Relaxed surfaces of V7S8 (C2/m)

Miller indices refer to the conventional cell with roughly a = 11.5 Å, b = 7.0 Å, c = 8.3 Å, beta = 133.5°. A slab's termination, or an adsorbate's site, needn't be the most stable one. Unless it was free, the lattice is the bulk crystal's, which may come from another functional.

A (20-1) slab (16 S and 14 V atoms, net moment 3.1 μB), relaxed in RPBE with the first 19 atoms held:
30
Lattice="6.977 0 0 3.3818 5.9785 0 0 0 26.3565" pbc="T T F"
S 5.122 5.031 10.154
S 8.639 5.015 10.225
S 6.955 2.006 10.256
S 3.446 2.027 10.361
V 0.063 0.052 11.718
V 8.648 2.979 11.743
V 6.815 5.947 11.687
S 6.864 3.944 13.09
S 3.451 3.975 13.105
S 5.217 0.951 13.193
S 1.75 0.974 13.267
V 5.174 3.085 14.546
V 8.641 3.2 14.58
V 6.946 5.747 14.637
V 3.305 5.813 14.7
S 3.442 1.989 16.034
S 6.901 2.005 15.964
S 5.139 4.958 16.065
S 8.607 4.98 16.171
S 1.697 1.048 7.238
S 5.157 1.087 7.446
S 3.302 4.004 7.382
V 0.091 0.083 8.726
V 3.321 0.479 8.761
V 1.969 2.706 8.819
V 4.718 2.905 8.806
V 8.395 3.016 17.393
V 5.448 3.089 17.37
V 6.82 5.669 17.495
S 6.888 3.867 19.054

A (20-1) slab (16 S and 14 V atoms, net moment 2 μB), relaxed in RPBE with the first 22 atoms held:
30
Lattice="6.977 0 0 3.3818 5.9785 0 0 0 26.3565" pbc="T T F"
S 1.697 1.048 5.988
S 3.302 4.004 6.132
S 5.157 1.087 6.196
V 0.091 0.083 7.476
V 3.321 0.479 7.511
V 1.969 2.706 7.569
V 4.718 2.905 7.556
S 5.122 5.031 8.904
S 6.955 2.006 9.006
S 8.639 5.015 8.975
S 3.446 2.027 9.111
V 6.815 5.947 10.437
V 0.063 0.052 10.468
V 8.648 2.979 10.493
S 6.864 3.944 11.84
S 5.217 0.951 11.943
S 3.451 3.975 11.855
S 1.75 0.974 12.017
V 5.174 3.085 13.296
V 8.641 3.2 13.33
V 6.946 5.747 13.387
V 3.305 5.813 13.45
S 6.935 1.966 14.725
S 5.123 4.978 14.848
S 8.623 5.017 14.938
S 3.457 1.989 15.633
V 5.564 3.147 16.196
V 8.316 3.095 16.211
V 6.831 5.598 16.306
S 6.928 3.899 17.927

A (20-1) slab (16 S and 14 V atoms, net moment 3.3 μB), relaxed in RPBE with the first 19 atoms held:
30
Lattice="6.977 0 0 3.3818 5.9785 0 0 0 26.3565" pbc="T T F"
S 6.888 3.867 6.052
V 6.82 5.669 7.611
V 8.395 3.016 7.713
V 5.448 3.089 7.736
S 8.607 4.98 8.936
S 5.139 4.958 9.041
S 3.442 1.989 9.072
S 6.901 2.005 9.143
V 3.305 5.813 10.406
V 8.641 3.2 10.526
V 6.946 5.747 10.47
V 5.174 3.085 10.56
S 1.75 0.974 11.84
S 5.217 0.951 11.913
S 6.864 3.944 12.017
S 3.451 3.975 12.001
V 0.063 0.052 13.389
V 8.648 2.979 13.363
V 6.815 5.947 13.419
S 3.533 2.055 14.554
S 8.653 4.988 14.896
S 7.031 2.049 14.978
S 5.235 5.002 14.968
V 2.112 2.686 16.248
V 4.792 2.862 16.214
V 3.427 0.511 16.251
V 0.19 0.039 16.386
S 5.243 1.069 17.606
S 3.427 3.957 17.702
S 1.823 1.023 17.829

A (20-1) slab with N added as an adsorbate (1 N, 16 S and 14 V atoms, net moment 1.2 μB), relaxed in RPBE with the first 22 atoms held:
31
Lattice="3.3818 5.9785 0 -3.5952 5.9785 0 0 0 26.3565" pbc="T T F"
S -1.898 7.026 5.988
S -0.293 9.982 6.132
S 1.562 7.065 6.196
V -3.504 6.062 7.476
V -0.274 6.458 7.511
V -1.626 8.685 7.569
V 1.123 8.884 7.556
S -1.855 5.031 8.904
S -0.022 2.006 9.006
S 1.662 5.015 8.975
S -0.149 8.005 9.111
V -0.162 5.947 10.437
V 1.671 2.979 10.493
V -3.532 6.03 10.468
S -0.113 3.944 11.84
S 1.621 6.93 11.943
S -0.144 9.953 11.855
S -1.845 6.952 12.017
V -1.803 3.085 13.296
V 1.664 3.2 13.33
V -0.031 5.747 13.387
V -0.29 11.791 13.45
S -0.04 1.956 14.674
S -1.88 5.007 14.779
S 1.623 4.985 14.965
S -0.035 8.054 14.984
V -1.462 3.135 16.058
V 1.444 2.666 16.329
V -0.525 5.974 16.38
N -1.712 7.082 17.079
S -0.058 3.98 17.694

A (20-1) slab with N added as an adsorbate (1 N, 16 S and 14 V atoms, net moment 4.2 μB), relaxed in RPBE with the first 22 atoms held:
31
Lattice="3.3818 5.9785 0 -3.5952 5.9785 0 0 0 26.3565" pbc="T T F"
S -1.898 7.026 5.988
S -0.293 9.982 6.132
S 1.562 7.065 6.196
V -3.504 6.062 7.476
V -0.274 6.458 7.511
V -1.626 8.685 7.569
V 1.123 8.884 7.556
S -1.855 5.031 8.904
S -0.022 2.006 9.006
S 1.662 5.015 8.975
S -0.149 8.005 9.111
V -0.162 5.947 10.437
V 1.671 2.979 10.493
V -3.532 6.03 10.468
S -0.113 3.944 11.84
S 1.621 6.93 11.943
S -0.144 9.953 11.855
S -1.845 6.952 12.017
V -1.803 3.085 13.296
V 1.664 3.2 13.33
V -0.031 5.747 13.387
V -0.29 11.791 13.45
N -0.058 8.185 14.315
S -0.025 1.929 14.77
S -1.856 4.912 14.872
S 1.653 4.922 14.944
V -1.307 7.291 15.252
V 1.306 8.588 15.911
V -0.174 5.078 16.42
S -0.209 7.237 17.258
S -0.919 3.499 17.763
